Relaxed point defects in MgBe2Te3 (Cmc21)

Each is one defect in a periodic cell, named by the atoms that it adds and removes. Nearby atoms may have rearranged, and its site needn't be the most stable one. Unless it was free, the lattice is the bulk crystal's, which may come from another functional.

Li in place of one Be atom (Be31LiMg16Te48, charge -1), relaxed in r2SCAN:
96
Lattice="12.5767 -7.2615 0 -12.5767 -7.2615 0 0 -7.2615 -13.6449" pbc="T T T"
Te -2.325 -15.635 -11.181
Te -8.601 -11.985 -11.183
Te -3.978 -11.997 -11.177
Te 3.964 -11.996 -11.179
Te 8.591 -12.003 -11.18
Te -2.311 -8.368 -11.176
Te 2.305 -8.371 -11.179
Te 2.333 -15.621 -11.038
Te 0 -19.623 -10.898
Te -6.292 -15.994 -10.874
Te 6.285 -15.996 -10.895
Te 0.004 -12.369 -10.894
Mg 0.022 -16.879 -10.277
Mg -6.301 -13.259 -10.281
Mg 6.272 -13.274 -10.284
Mg -0.002 -9.648 -10.27
Be -4.132 -16.994 -10.231
Be 4.124 -16.98 -10.187
Be -10.415 -13.357 -10.24
Be -2.157 -13.364 -10.24
Be 2.159 -13.376 -10.19
Be 10.421 -13.357 -10.24
Be -4.139 -9.725 -10.24
Be 4.126 -9.738 -10.231
Te -2.308 -13.414 -7.763
Te -3.98 -9.782 -7.767
Te 3.973 -9.782 -7.757
Te 8.601 -9.783 -7.761
Te -2.317 -6.152 -7.768
Te 2.315 -6.144 -7.763
Te 2.308 -13.396 -7.728
Te -8.583 -9.789 -7.725
Te -0.007 -16.68 -7.485
Te -6.284 -13.048 -7.506
Te 6.286 -13.047 -7.506
Te -0.002 -9.411 -7.493
Mg -6.283 -8.505 -6.858
Mg 6.29 -8.507 -6.877
Mg -0.005 -4.875 -6.873
Be -2.153 -15.684 -6.815
Be 2.155 -15.682 -6.819
Be -8.429 -12.05 -6.815
Be -4.133 -12.053 -6.826
Mg -0.004 -12.133 -6.848
Be 4.133 -12.054 -6.816
Be 8.438 -12.053 -6.825
Be -2.161 -8.419 -6.824
Be 2.154 -8.414 -6.804
Te -3.99 -12.002 -4.355
Te 3.986 -12.006 -4.364
Te -2.321 -8.368 -4.359
Te -3.991 -4.734 -4.355
Te 3.99 -4.725 -4.365
Te -10.279 -8.373 -4.345
Te 2.315 -8.366 -4.338
Te 10.27 -8.366 -4.348
Te -0.004 -12.364 -4.089
Te -6.289 -8.717 -4.1
Te 6.306 -8.718 -4.119
Te -0.017 -5.097 -4.114
Be -2.159 -13.356 -3.41
Be 2.153 -13.358 -3.416
Be -8.439 -9.718 -3.418
Be -4.149 -9.728 -3.418
Be 4.171 -9.747 -3.423
Be 8.44 -9.722 -3.414
Mg -0.011 -9.639 -3.412
Be -2.163 -6.097 -3.416
Be 2.156 -6.055 -3.423
Mg -6.294 -6.004 -3.426
Mg 6.275 -6.012 -3.426
Mg -0.005 -2.389 -3.436
Te 4.066 -9.87 -1.015
Te -4.064 -9.803 -0.952
Te -8.597 -9.731 -0.951
Te 2.318 -6.011 -1.015
Te -2.336 -13.429 -0.945
Te 2.303 -13.4 -0.944
Te 8.594 -9.784 -0.944
Te -2.309 -6.165 -0.945
Te -0.174 -9.486 -0.69
Te -6.255 -5.827 -0.656
Te 6.262 -5.799 -0.659
Te -0.017 -2.153 -0.667
Be -4.159 -12.067 -0.011
Mg -0.032 -12.139 -0.04
Be 4.172 -12.065 -0.03
Mg -6.308 -8.512 -0.002
Be -2.237 -8.46 -0.024
Mg 6.251 -8.539 -0.041
Be -10.437 -8.407 -0.013
Li 2.123 -8.423 -0.006
Be 10.408 -8.425 -0.007
Mg 0.019 -4.89 -0.041
Be -4.12 -4.795 -0.011
Be 4.11 -4.742 -0.029
